Relaxed structures from a DFT study of these cases:
- gaseous AlF2(CH3)
- the reaction Al* + F* + CH4(g) → Al(CH3)* + HF(g) at a top Al atom (originally bonded to 3 F and 3 O) on fluorinated α-Al2O3(0001), with 10.2 F per nm²
- the reaction Al(CH3)* + 2 F* → Al vacancy + AlF2(CH3)(g) at a top Al atom (originally bonded to 3 F and 3 O) on fluorinated α-Al2O3(0001), with 10.2 F per nm²
- the reaction Al* + 3 F* → Al vacancy + AlF3(g) at a top Al atom (originally bonded to 3 F and 3 O) on fluorinated α-Al2O3(0001), with 10.2 F per nm²
- the reaction Al* + 3 F* + CH4(g) → Al vacancy + AlF2(CH3)(g) + HF(g) at a top Al atom (originally bonded to 3 F and 3 O) on fluorinated α-Al2O3(0001), with 10.2 F per nm²
- the reaction Al* + F* + Al(CH3)3(g) → Al(CH3)* + AlF(CH3)2(g) at a top Al atom (originally bonded to 3 F and 3 O) on fluorinated α-Al2O3(0001), with 10.2 F per nm²
- the reaction Al* + 3 F* + Al(CH3)3(g) → Al vacancy + AlF2(CH3)(g) + AlF(CH3)2(g) at a top Al atom (originally bonded to 3 F and 3 O) on fluorinated α-Al2O3(0001), with 10.2 F per nm²
- a top Al atom (originally bonded to 3 F and 3 O) carrying 1 CH3 (the surface has 1 F fewer) on fluorinated α-Al2O3(0001), with 10.2 F per nm²

They can include metastable forms and reference structures, such as a clean host or a free molecule. Learned potentials proposed many of the starting structures, and made any amorphous part.

A slab (Al56CF27H3O70), relaxed in r2SCAN+rVV10 with the first 42 atoms held:
157
Lattice="12.5758 0 0 -6.2879 10.891 0 0 0 30" pbc="T T F"
F 8.126 1.446 6.001
F 3.639 3.002 6.001
F -0.848 4.56 6
F 7.23 6.113 6.001
F 2.74 7.672 6
F -1.755 9.225 6
F 6.331 10.783 6
Al 0.031 0.167 7.603
Al 8.114 1.724 7.604
Al 3.624 3.28 7.603
Al -0.867 4.836 7.604
Al 7.217 6.391 7.604
Al 2.726 7.947 7.604
Al -1.766 9.503 7.603
F 8.436 0.029 8.319
F 3.944 1.584 8.319
F -0.547 3.14 8.318
F 7.538 4.697 8.318
F 3.046 6.253 8.318
F -1.445 7.808 8.318
F 6.639 9.364 8.318
O 11.106 0.622 8.385
O 1.325 1.072 8.357
O 6.614 2.178 8.385
O 9.409 2.628 8.357
O 2.123 3.734 8.385
O 4.918 4.184 8.357
O -2.368 5.29 8.385
O 0.427 5.74 8.357
O 5.716 6.846 8.385
O -4.065 7.295 8.357
O 1.225 8.402 8.385
O 4.02 8.852 8.357
O -3.267 9.957 8.384
O -0.472 10.407 8.357
Al 5.508 1.033 9.221
Al 1.017 2.589 9.221
Al 9.102 4.145 9.221
Al 4.61 5.701 9.221
Al 0.118 7.257 9.221
Al -4.372 8.813 9.221
Al 3.712 10.369 9.221
Al 2.663 0.47 9.542
Al 10.747 2.025 9.543
Al 6.255 3.581 9.543
Al 1.764 5.137 9.542
Al -2.727 6.693 9.543
Al 5.357 8.249 9.543
Al 0.866 9.805 9.542
O 4.288 0.11 10.466
O 6.814 0.525 10.486
O 9.61 0.9 10.467
O -0.203 1.666 10.469
O 2.321 2.082 10.487
O 5.118 2.456 10.466
O 7.882 3.222 10.467
O 10.406 3.637 10.488
O 0.627 4.012 10.467
O 3.39 4.779 10.467
O 5.915 5.194 10.488
O 8.712 5.567 10.468
O -1.101 6.333 10.468
O 1.423 6.749 10.488
O 4.22 7.124 10.468
O 6.984 7.889 10.469
O -3.068 8.305 10.487
O -0.271 8.678 10.466
O 2.493 9.445 10.468
O 5.017 9.861 10.489
O -4.763 10.235 10.467
Al 0.015 0.01 11.296
Al 8.098 1.566 11.297
Al 3.608 3.122 11.295
Al -0.884 4.677 11.295
Al 7.201 6.232 11.296
Al 2.709 7.79 11.295
Al -1.781 9.346 11.294
Al 5.375 1.03 11.823
Al 0.886 2.586 11.821
Al 8.966 4.141 11.822
Al 4.478 5.698 11.82
Al -0.014 7.254 11.82
Al -4.505 8.809 11.82
Al 3.579 10.366 11.82
O 11.153 0.515 12.63
O 3.863 1.698 12.645
O 6.663 2.071 12.623
O 2.169 3.627 12.629
O 4.694 4.045 12.645
O -2.322 5.182 12.63
O 5.762 6.74 12.63
O 1.272 8.294 12.629
O -3.22 9.849 12.626
O -0.695 10.262 12.643
O 8.357 0.139 12.65
O 1.103 0.929 12.651
O 9.186 2.486 12.65
O -0.627 3.251 12.652
O 7.455 4.805 12.655
O 0.203 5.597 12.65
O 2.967 6.364 12.652
O 8.288 7.152 12.65
O -1.524 7.918 12.651
O 3.797 8.709 12.651
O 6.56 9.475 12.653
Al 2.736 0.571 13.581
Al 10.81 2.126 13.578
Al 6.312 3.676 13.587
Al 1.831 5.237 13.576
Al -2.66 6.795 13.577
Al 5.424 8.351 13.579
Al 0.928 9.909 13.58
Al 12.46 0.008 13.89
Al 7.958 1.558 13.891
Al 3.482 3.116 13.89
Al -1.016 4.674 13.889
Al 7.068 6.228 13.89
Al 2.576 7.786 13.889
Al -1.913 9.347 13.888
O 6.852 0.418 14.729
O 2.369 1.979 14.733
O 10.452 3.533 14.735
O 5.96 5.092 14.736
O 1.469 6.644 14.734
O -3.02 8.201 14.731
O 5.062 9.758 14.736
F 9.532 1.014 14.803
O -0.425 1.522 14.764
F 5.047 2.583 14.782
O 7.66 3.076 14.762
F 0.547 4.125 14.809
O 3.167 4.634 14.76
F 8.634 5.68 14.81
O -1.323 6.188 14.763
F 4.141 7.236 14.812
O 6.764 7.745 14.763
F -0.348 8.791 14.803
O 2.27 9.299 14.763
F -4.842 10.348 14.811
O -2.217 10.861 14.755
Al 0.869 2.432 15.51
Al 8.951 3.984 15.512
Al 4.458 5.54 15.513
Al -0.032 7.099 15.512
Al -4.519 8.653 15.513
Al 3.56 10.213 15.511
Al 5.362 0.854 15.591
F 0.874 2.692 17.119
F 8.919 4.23 17.122
F 4.445 5.777 17.125
F -0.053 7.378 17.117
F -4.518 8.909 17.122
F 3.528 10.489 17.117
C 5.34 1.155 17.478
H 4.381 1.558 17.815
H 6.119 1.857 17.788
H 5.507 0.229 18.034

A slab (Al56CF27H3O70), relaxed in r2SCAN+rVV10 with the first 42 atoms held:
157
Lattice="12.5758 0 0 -6.2879 10.891 0 0 0 30" pbc="T T F"
F 8.126 1.446 6.001
F 3.639 3.002 6.001
F -0.848 4.56 6
F 7.23 6.113 6.001
F 2.74 7.672 6
F -1.755 9.225 6
F 6.331 10.783 6
Al 0.031 0.167 7.603
Al 8.114 1.724 7.604
Al 3.624 3.28 7.603
Al -0.867 4.836 7.604
Al 7.217 6.391 7.604
Al 2.726 7.947 7.604
Al -1.766 9.503 7.603
F 8.436 0.029 8.319
F 3.944 1.584 8.319
F -0.547 3.14 8.318
F 7.538 4.697 8.318
F 3.046 6.253 8.318
F -1.445 7.808 8.318
F 6.639 9.364 8.318
O 11.106 0.622 8.385
O 1.325 1.072 8.357
O 6.614 2.178 8.385
O 9.409 2.628 8.357
O 2.123 3.734 8.385
O 4.918 4.184 8.357
O -2.368 5.29 8.385
O 0.427 5.74 8.357
O 5.716 6.846 8.385
O -4.065 7.295 8.357
O 1.225 8.402 8.385
O 4.02 8.852 8.357
O -3.267 9.957 8.384
O -0.472 10.407 8.357
Al 5.508 1.033 9.221
Al 1.017 2.589 9.221
Al 9.102 4.145 9.221
Al 4.61 5.701 9.221
Al 0.118 7.257 9.221
Al -4.372 8.813 9.221
Al 3.712 10.369 9.221
Al 2.671 0.477 9.541
Al 10.75 2.031 9.539
Al 6.248 3.582 9.545
Al -2.726 6.693 9.537
Al 5.357 8.247 9.538
Al 0.869 9.806 9.538
Al 1.765 5.132 9.551
O 4.301 0.105 10.468
O 6.819 0.518 10.49
O 9.614 0.904 10.473
O -0.206 1.671 10.467
O 2.323 2.082 10.49
O 5.125 2.451 10.475
O 7.877 3.229 10.458
O 10.41 3.645 10.49
O 0.623 4.009 10.484
O 3.384 4.777 10.465
O 5.917 5.196 10.473
O 8.714 5.572 10.471
O -1.109 6.334 10.47
O 1.419 6.75 10.486
O 4.218 7.125 10.464
O 6.988 7.893 10.459
O -3.062 8.304 10.482
O -0.265 8.682 10.471
O 2.497 9.443 10.465
O 5.019 9.867 10.488
O -4.75 10.241 10.464
Al 0.031 0.018 11.28
Al 8.084 1.575 11.289
Al 3.608 3.121 11.331
Al -0.89 4.685 11.315
Al 7.186 6.232 11.289
Al 2.711 7.777 11.297
Al -1.777 9.346 11.281
Al 5.386 1.044 11.846
Al 0.897 2.606 11.841
Al 8.942 4.177 11.809
Al 4.459 5.687 11.826
Al -0.002 7.237 11.817
Al -4.487 8.802 11.808
Al 3.593 10.355 11.798
O 11.183 0.513 12.634
O 3.872 1.67 12.647
O 9.175 2.524 12.601
O 4.7 4.056 12.621
O 0.192 5.594 12.634
O 5.763 6.742 12.604
O 8.305 7.151 12.63
O -1.505 7.914 12.648
O 1.283 8.293 12.622
O 3.798 8.707 12.641
O 6.577 9.475 12.616
O -3.187 9.847 12.606
O 8.392 0.138 12.654
O 1.078 0.956 12.657
O 6.699 2.04 12.652
O -0.639 3.214 12.698
O 2.189 3.602 12.659
O 7.442 4.808 12.658
O -2.324 5.139 12.686
O 2.952 6.354 12.662
O -0.67 10.278 12.696
Al 10.718 2.097 13.441
Al 2.705 0.547 13.534
Al 5.44 8.333 13.541
Al 0.962 9.883 13.527
Al 6.272 3.661 13.644
Al -2.651 6.795 13.587
Al 1.808 5.188 13.665
Al 8.048 1.6 13.904
Al -0.947 4.652 13.943
Al 7.073 6.252 13.867
Al 2.595 7.761 13.89
Al -1.871 9.32 13.872
Al 6.224 10.847 13.882
Al 3.533 3.101 13.956
F 7.005 0.388 14.706
F 5.102 2.731 14.717
O 1.471 6.681 14.747
O 6.792 7.784 14.711
O -3.006 8.231 14.717
O 5.072 9.718 14.677
F -2.232 10.801 14.713
O 9.647 1.141 14.791
O 2.496 1.916 14.764
O 7.693 3.106 14.756
F 0.579 4.265 14.759
O 3.199 4.652 14.777
O 6 5.144 14.754
F 8.664 5.729 14.773
O -1.331 6.188 14.778
F 4.156 7.243 14.802
F -0.329 8.825 14.812
O 2.271 9.302 14.772
O 10.496 3.459 14.874
O -4.814 10.507 14.868
O -0.365 1.408 15.05
Al 3.577 10.296 15.309
Al 8.905 4.092 15.487
Al 4.488 5.545 15.526
Al -0.033 7.103 15.518
Al -4.527 8.777 15.452
Al 1.308 1.231 15.782
Al 10.834 1.857 16.153
F 10.339 0.069 16.834
F 8.813 4.411 17.083
F 4.457 5.84 17.132
F -0.052 7.359 17.13
F -4.532 8.88 17.089
F 1.248 1.346 17.406
H -1.21 3.694 17.848
C 10.988 2.671 17.879
H 10.036 2.698 18.411
H -0.895 2.063 18.464

A slab (Al56CF27H3O70), relaxed in r2SCAN+rVV10 with the first 42 atoms held:
157
Lattice="12.5758 0 0 -6.2879 10.891 0 0 0 30" pbc="T T F"
F 8.126 1.446 6.001
F 3.639 3.002 6.001
F -0.848 4.56 6
F 7.23 6.113 6.001
F 2.74 7.672 6
F -1.755 9.225 6
F 6.331 10.783 6
Al 0.031 0.167 7.603
Al 8.114 1.724 7.604
Al 3.624 3.28 7.603
Al -0.867 4.836 7.604
Al 7.217 6.391 7.604
Al 2.726 7.947 7.604
Al -1.766 9.503 7.603
F 8.436 0.029 8.319
F 3.944 1.584 8.319
F -0.547 3.14 8.318
F 7.538 4.697 8.318
F 3.046 6.253 8.318
F -1.445 7.808 8.318
F 6.639 9.364 8.318
O 11.106 0.622 8.385
O 1.325 1.072 8.357
O 6.614 2.178 8.385
O 9.409 2.628 8.357
O 2.123 3.734 8.385
O 4.918 4.184 8.357
O -2.368 5.29 8.385
O 0.427 5.74 8.357
O 5.716 6.846 8.385
O -4.065 7.295 8.357
O 1.225 8.402 8.385
O 4.02 8.852 8.357
O -3.267 9.957 8.384
O -0.472 10.407 8.357
Al 5.508 1.033 9.221
Al 1.017 2.589 9.221
Al 9.102 4.145 9.221
Al 4.61 5.701 9.221
Al 0.118 7.257 9.221
Al -4.372 8.813 9.221
Al 3.712 10.369 9.221
Al 2.668 0.476 9.542
Al 10.751 2.03 9.537
Al 6.246 3.582 9.545
Al 1.768 5.134 9.548
Al -2.727 6.693 9.539
Al 5.358 8.247 9.542
Al 0.87 9.807 9.537
O 4.298 0.103 10.469
O 6.817 0.516 10.481
O 9.614 0.904 10.468
O -0.206 1.671 10.462
O 2.322 2.082 10.489
O 5.118 2.451 10.472
O 7.875 3.234 10.455
O 10.41 3.65 10.486
O 0.627 4.012 10.476
O 3.384 4.782 10.464
O 5.917 5.195 10.478
O 8.712 5.574 10.478
O -1.108 6.335 10.468
O 1.422 6.755 10.489
O 4.222 7.125 10.469
O 6.991 7.886 10.471
O -3.064 8.3 10.488
O -0.264 8.684 10.472
O 2.499 9.44 10.467
O 5.02 9.863 10.486
O -4.753 10.236 10.466
Al 0.028 0.017 11.283
Al 8.081 1.576 11.276
Al 3.603 3.124 11.331
Al -0.882 4.682 11.301
Al 7.183 6.227 11.305
Al 2.717 7.779 11.305
Al -1.779 9.346 11.282
Al 5.372 1.041 11.843
Al 0.898 2.603 11.838
Al 8.946 4.177 11.809
Al 4.46 5.693 11.827
Al 0.008 7.248 11.811
Al -4.491 8.796 11.818
Al 3.592 10.356 11.798
O 8.382 0.137 12.636
O 11.185 0.504 12.622
O 1.074 0.952 12.649
O 6.688 2.037 12.626
O 9.18 2.53 12.592
O 4.691 4.057 12.615
O 0.196 5.606 12.626
O 5.768 6.736 12.619
O -1.495 7.922 12.644
O 1.288 8.302 12.634
O 6.572 9.466 12.627
O -3.19 9.842 12.61
O 3.858 1.667 12.651
O -0.635 3.222 12.673
O 2.186 3.608 12.653
O 7.451 4.808 12.68
O -2.33 5.152 12.692
O 2.957 6.365 12.669
O 8.314 7.135 12.666
O 3.803 8.71 12.65
O -0.674 10.28 12.697
Al 2.686 0.543 13.545
Al 10.737 2.085 13.451
Al 0.965 9.889 13.533
Al 6.241 3.651 13.624
Al -2.623 6.808 13.57
Al 5.441 8.332 13.565
Al 1.814 5.205 13.658
Al 8.04 1.585 13.869
Al -0.928 4.668 13.913
Al 7.073 6.23 13.899
Al 2.607 7.792 13.908
Al -1.871 9.329 13.874
Al 6.213 10.847 13.887
Al 3.502 3.092 13.961
F 6.989 0.392 14.693
O 9.633 1.186 14.744
F 5.074 2.722 14.709
O 7.625 3.08 14.718
F 0.589 4.286 14.741
O 6.792 7.768 14.73
O -3 8.22 14.716
O 5.064 9.727 14.707
F -2.243 10.802 14.719
O 2.457 1.916 14.768
O 10.547 3.484 14.818
O 3.185 4.65 14.776
O 5.978 5.129 14.758
O -1.326 6.195 14.769
O 1.48 6.701 14.753
F 4.158 7.242 14.82
F -0.326 8.832 14.818
O 2.3 9.345 14.787
O -4.822 10.491 14.855
O -0.392 1.406 15.026
F 8.626 5.606 15.009
Al 3.592 10.392 15.33
Al 8.923 3.912 15.421
Al 4.471 5.537 15.526
Al -0.03 7.109 15.516
Al -4.523 8.775 15.452
Al 1.268 1.218 15.793
Al 10.861 2.052 16.233
F 10.326 0.291 16.849
F 9.215 3.03 16.861
F 4.459 5.788 17.142
F -0.072 7.341 17.132
F -4.507 8.762 17.093
H 0.311 3.283 17.305
F 1.453 1.003 17.398
C -0.671 2.918 17.624
H -1.206 3.801 17.986
H -0.485 2.281 18.49

A slab (Al56CF27H3O70), relaxed in r2SCAN+rVV10 with the first 42 atoms held:
157
Lattice="12.5758 0 0 -6.2879 10.891 0 0 0 30" pbc="T T F"
F 8.126 1.446 6.001
F 3.639 3.002 6.001
F -0.848 4.56 6
F 7.23 6.113 6.001
F 2.74 7.672 6
F -1.755 9.225 6
F 6.331 10.783 6
Al 0.031 0.167 7.603
Al 8.114 1.724 7.604
Al 3.624 3.28 7.603
Al -0.867 4.836 7.604
Al 7.217 6.391 7.604
Al 2.726 7.947 7.604
Al -1.766 9.503 7.603
F 8.436 0.029 8.319
F 3.944 1.584 8.319
F -0.547 3.14 8.318
F 7.538 4.697 8.318
F 3.046 6.253 8.318
F -1.445 7.808 8.318
F 6.639 9.364 8.318
O 11.106 0.622 8.385
O 1.325 1.072 8.357
O 6.614 2.178 8.385
O 9.409 2.628 8.357
O 2.123 3.734 8.385
O 4.918 4.184 8.357
O -2.368 5.29 8.385
O 0.427 5.74 8.357
O 5.716 6.846 8.385
O -4.065 7.295 8.357
O 1.225 8.402 8.385
O 4.02 8.852 8.357
O -3.267 9.957 8.384
O -0.472 10.407 8.357
Al 5.508 1.033 9.221
Al 1.017 2.589 9.221
Al 9.102 4.145 9.221
Al 4.61 5.701 9.221
Al 0.118 7.257 9.221
Al -4.372 8.813 9.221
Al 3.712 10.369 9.221
Al 2.671 0.477 9.541
Al 10.75 2.031 9.539
Al 6.248 3.582 9.545
Al -2.726 6.693 9.537
Al 5.357 8.246 9.538
Al 0.869 9.806 9.538
Al 1.765 5.132 9.551
O 4.301 0.105 10.468
O 6.819 0.518 10.49
O 9.614 0.904 10.473
O -0.206 1.671 10.467
O 2.323 2.082 10.49
O 5.125 2.451 10.475
O 7.877 3.229 10.458
O 10.41 3.645 10.49
O 0.623 4.009 10.484
O 3.384 4.777 10.465
O 5.917 5.196 10.473
O 8.714 5.572 10.471
O -1.109 6.334 10.47
O 1.419 6.75 10.486
O 4.218 7.125 10.464
O 6.988 7.892 10.459
O -3.062 8.304 10.482
O -0.265 8.682 10.471
O 2.497 9.443 10.465
O 5.019 9.867 10.488
O -4.751 10.241 10.464
Al 0.031 0.018 11.28
Al 8.084 1.575 11.289
Al 3.608 3.121 11.331
Al -0.89 4.685 11.315
Al 7.186 6.232 11.289
Al 2.711 7.777 11.297
Al -1.777 9.346 11.281
Al 5.386 1.044 11.846
Al 0.897 2.606 11.841
Al 8.942 4.177 11.809
Al 4.459 5.687 11.826
Al -0.002 7.237 11.817
Al -4.487 8.802 11.808
Al 3.593 10.355 11.798
O 11.183 0.513 12.634
O 3.872 1.67 12.647
O 9.175 2.524 12.601
O 4.7 4.056 12.621
O 0.192 5.594 12.634
O 5.763 6.742 12.604
O 8.305 7.151 12.63
O -1.505 7.914 12.648
O 1.283 8.293 12.622
O 3.798 8.707 12.641
O 6.577 9.475 12.616
O -3.187 9.847 12.606
O 8.392 0.138 12.654
O 1.078 0.956 12.657
O 6.698 2.04 12.652
O -0.639 3.214 12.698
O 2.189 3.602 12.659
O 7.442 4.808 12.658
O -2.324 5.139 12.686
O 2.952 6.354 12.662
O -0.67 10.278 12.696
Al 10.718 2.097 13.441
Al 2.705 0.547 13.534
Al 5.44 8.333 13.541
Al 0.962 9.883 13.527
Al 6.272 3.661 13.644
Al -2.651 6.795 13.587
Al 1.808 5.188 13.665
Al 8.048 1.6 13.904
Al -0.947 4.652 13.943
Al 7.073 6.252 13.867
Al 2.595 7.761 13.89
Al -1.871 9.32 13.872
Al 6.224 10.847 13.882
Al 3.532 3.101 13.956
F 7.005 0.388 14.706
F 5.102 2.731 14.717
O 1.471 6.681 14.747
O 6.792 7.784 14.711
O -3.006 8.231 14.717
O 5.072 9.718 14.677
F -2.232 10.801 14.713
O 9.647 1.141 14.791
O 2.496 1.916 14.764
O 7.693 3.106 14.756
F 0.579 4.265 14.759
O 3.199 4.652 14.776
O 6 5.144 14.753
F 8.664 5.729 14.773
O -1.331 6.188 14.778
F 4.156 7.243 14.802
F -0.329 8.825 14.812
O 2.271 9.302 14.772
O 10.496 3.459 14.874
O -4.814 10.507 14.868
O -0.365 1.408 15.05
Al 3.577 10.296 15.309
Al 8.905 4.092 15.487
Al 4.488 5.544 15.526
Al -0.033 7.103 15.518
Al -4.528 8.777 15.452
Al 1.308 1.231 15.782
Al 10.834 1.857 16.153
F 10.338 0.069 16.834
F 8.813 4.411 17.083
F 4.457 5.838 17.133
F -0.052 7.359 17.13
F -4.532 8.88 17.089
F 1.248 1.346 17.407
H -1.21 3.694 17.849
C 10.987 2.671 17.879
H 10.036 2.698 18.411
H -0.895 2.062 18.464

A slab (Al56CF27H3O70), relaxed in r2SCAN+rVV10 with the first 42 atoms held:
157
Lattice="12.5758 0 0 -6.2879 10.891 0 0 0 30" pbc="T T F"
F 8.126 1.446 6.001
F 3.639 3.002 6.001
F -0.848 4.56 6
F 7.23 6.113 6.001
F 2.74 7.672 6
F -1.755 9.225 6
F 6.331 10.783 6
Al 0.031 0.167 7.603
Al 8.114 1.724 7.604
Al 3.624 3.28 7.603
Al -0.867 4.836 7.604
Al 7.217 6.391 7.604
Al 2.726 7.947 7.604
Al -1.766 9.503 7.603
F 8.436 0.029 8.319
F 3.944 1.584 8.319
F -0.547 3.14 8.318
F 7.538 4.697 8.318
F 3.046 6.253 8.318
F -1.445 7.808 8.318
F 6.639 9.364 8.318
O 11.106 0.622 8.385
O 1.325 1.072 8.357
O 6.614 2.178 8.385
O 9.409 2.628 8.357
O 2.123 3.734 8.385
O 4.918 4.184 8.357
O -2.368 5.29 8.385
O 0.427 5.74 8.357
O 5.716 6.846 8.385
O -4.065 7.295 8.357
O 1.225 8.402 8.385
O 4.02 8.852 8.357
O -3.267 9.957 8.384
O -0.472 10.407 8.357
Al 5.508 1.033 9.221
Al 1.017 2.589 9.221
Al 9.102 4.145 9.221
Al 4.61 5.701 9.221
Al 0.118 7.257 9.221
Al -4.372 8.813 9.221
Al 3.712 10.369 9.221
Al 2.671 0.477 9.541
Al 10.75 2.031 9.539
Al 6.248 3.582 9.546
Al -2.726 6.693 9.537
Al 5.357 8.246 9.539
Al 0.869 9.806 9.538
Al 1.765 5.132 9.552
O 4.301 0.105 10.468
O 6.819 0.518 10.49
O 9.614 0.904 10.473
O -0.206 1.671 10.467
O 2.323 2.082 10.49
O 5.125 2.451 10.475
O 7.877 3.229 10.458
O 10.41 3.645 10.49
O 0.622 4.009 10.484
O 3.384 4.777 10.465
O 5.917 5.196 10.473
O 8.714 5.571 10.471
O -1.109 6.334 10.47
O 1.419 6.75 10.486
O 4.218 7.124 10.465
O 6.987 7.893 10.459
O -3.062 8.304 10.482
O -0.265 8.682 10.471
O 2.497 9.443 10.465
O 5.019 9.867 10.488
O -4.751 10.241 10.464
Al 0.031 0.018 11.28
Al 8.084 1.575 11.29
Al 3.608 3.121 11.331
Al -0.89 4.685 11.315
Al 7.186 6.232 11.289
Al 2.711 7.777 11.297
Al -1.777 9.346 11.281
Al 5.386 1.044 11.846
Al 0.897 2.606 11.841
Al 8.942 4.177 11.809
Al 4.459 5.687 11.826
Al -0.002 7.237 11.817
Al -4.487 8.801 11.808
Al 3.593 10.355 11.798
O 11.183 0.513 12.634
O 3.872 1.67 12.647
O 9.175 2.524 12.602
O 4.7 4.055 12.621
O 0.192 5.594 12.634
O 5.763 6.742 12.604
O 8.305 7.151 12.63
O -1.505 7.914 12.648
O 1.283 8.293 12.623
O 3.798 8.707 12.641
O 6.577 9.475 12.617
O -3.188 9.847 12.606
O 8.392 0.138 12.654
O 1.078 0.956 12.657
O 6.698 2.04 12.652
O -0.639 3.214 12.698
O 2.189 3.602 12.659
O 7.442 4.808 12.658
O -2.324 5.139 12.686
O 2.952 6.354 12.663
O -0.67 10.278 12.696
Al 10.718 2.097 13.442
Al 2.705 0.547 13.534
Al 5.441 8.333 13.541
Al 0.962 9.883 13.527
Al 6.272 3.661 13.645
Al -2.651 6.795 13.587
Al 1.808 5.188 13.665
Al 8.048 1.6 13.904
Al -0.947 4.652 13.942
Al 7.073 6.252 13.867
Al 2.595 7.761 13.891
Al -1.871 9.32 13.872
Al 6.224 10.847 13.882
Al 3.533 3.101 13.956
F 7.005 0.388 14.706
F 5.102 2.731 14.717
O 1.471 6.681 14.747
O 6.791 7.783 14.711
O -3.006 8.231 14.717
O 5.072 9.718 14.677
F -2.232 10.801 14.713
O 9.647 1.141 14.791
O 2.496 1.916 14.764
O 7.693 3.106 14.756
F 0.579 4.265 14.759
O 3.199 4.652 14.776
O 6 5.144 14.753
F 8.664 5.729 14.774
O -1.332 6.187 14.778
F 4.155 7.242 14.804
F -0.329 8.825 14.812
O 2.272 9.302 14.773
O 10.496 3.459 14.873
O -4.814 10.507 14.868
O -0.365 1.408 15.05
Al 3.577 10.296 15.309
Al 8.905 4.091 15.487
Al 4.488 5.544 15.527
Al -0.033 7.102 15.518
Al -4.528 8.777 15.452
Al 1.308 1.231 15.782
Al 10.835 1.856 16.154
F 10.339 0.07 16.834
F 8.814 4.409 17.084
F 4.457 5.83 17.134
F -0.052 7.359 17.13
F -4.532 8.878 17.09
F 1.248 1.346 17.407
H -1.205 3.693 17.846
C 10.99 2.672 17.879
H 10.038 2.702 18.411
H -0.893 2.063 18.465
